Relaxed surfaces of SrSnTlPb2V3O12 (P-1)

Miller indices refer to the conventional cell with roughly a = 10.2 Å, b = 10.2 Å, c = 7.4 Å, alpha = 90.0°, beta = 90.0°, gamma = 120.0°. A slab's termination, or an adsorbate's site, needn't be the most stable one. Unless it was free, the lattice is the bulk crystal's, which may come from another functional.

A (001) slab (48 O, 8 Pb, 4 Sn, 4 Sr, 4 Tl and 12 V atoms), relaxed in HSE06+D4 with the first 40 atoms held:
80
Lattice="10.0356 0 0 -4.9399 9.0919 0 0 0 29.2443" pbc="T T F"
O 2.999 0.761 6.489
Sn 0.003 6.089 6.506
O 8.107 2.624 6.591
O 4.071 5.853 6.595
V 3.896 0.204 7.754
Tl 7.742 0.191 7.768
O 5.428 0.933 7.814
O -0.918 7.509 7.768
V 7.995 3.552 7.918
V 3.217 5.476 7.93
O 1.615 6.192 7.858
Pb 1.52 2.196 8.001
O 6.482 4.426 7.981
O -0.703 4.707 7.951
Pb 6.147 6.614 8.045
O 3.106 3.745 8.144
O 3.041 0.865 9.126
O 4.206 6.106 9.221
O 7.912 2.462 9.267
Sr 5.112 2.83 9.443
Sr -0.026 6.286 9.879
O -2.859 6.578 10.195
O 1.972 8.258 10.245
O 0.911 2.908 10.275
O 1.955 5.364 11.185
O -1.35 4.611 11.337
Pb -1.195 2.376 11.444
O 3.479 2.98 11.454
V 1.897 3.648 11.479
O 5.864 4.368 11.457
V -2.845 5.472 11.508
Pb 3.578 6.864 11.546
O -0.444 8.194 11.472
O 5.986 1.564 11.563
V 1.098 8.893 11.565
Tl -2.754 9.028 11.554
Sn 5.083 2.966 12.945
O 1.143 3.357 12.949
O -2.805 6.331 12.949
O 1.916 8.242 12.904
O 3.163 0.869 13.847
O 7.866 2.813 13.795
O 3.877 5.72 13.766
Sn -0.041 6.163 13.774
Tl 7.829 0.112 15.158
V 3.969 0.23 15.178
Pb 1.503 2.243 15.195
V 7.897 3.664 15.216
V 3.147 5.447 15.228
O -0.898 7.574 15.174
O 5.492 0.933 15.274
O -0.843 4.777 15.266
O 1.575 6.092 15.256
Pb 6.243 6.731 15.319
O 6.403 4.5 15.394
O 3.109 3.748 15.54
O 4.126 6.207 16.409
O 3.087 0.853 16.479
O 7.94 2.561 16.515
Sr 5.082 2.837 16.831
Sr -0.031 6.289 17.255
O 0.874 3.006 17.519
O -2.927 6.652 17.484
O 2.049 8.265 17.58
O 1.969 5.384 18.538
Pb -1.099 2.534 18.631
O 5.792 4.371 18.743
O -1.417 4.704 18.678
Pb 3.549 6.927 18.67
V 1.856 3.672 18.782
V -2.938 5.542 18.793
O 5.97 1.594 18.927
O 3.442 2.946 18.854
O -0.31 8.17 18.899
V 1.191 8.912 18.945
Tl -2.719 9.066 19.12
O 1.036 3.318 20.12
O -3.055 6.394 20.147
Sn 5.074 3.017 20.189
O 2.093 8.384 20.201
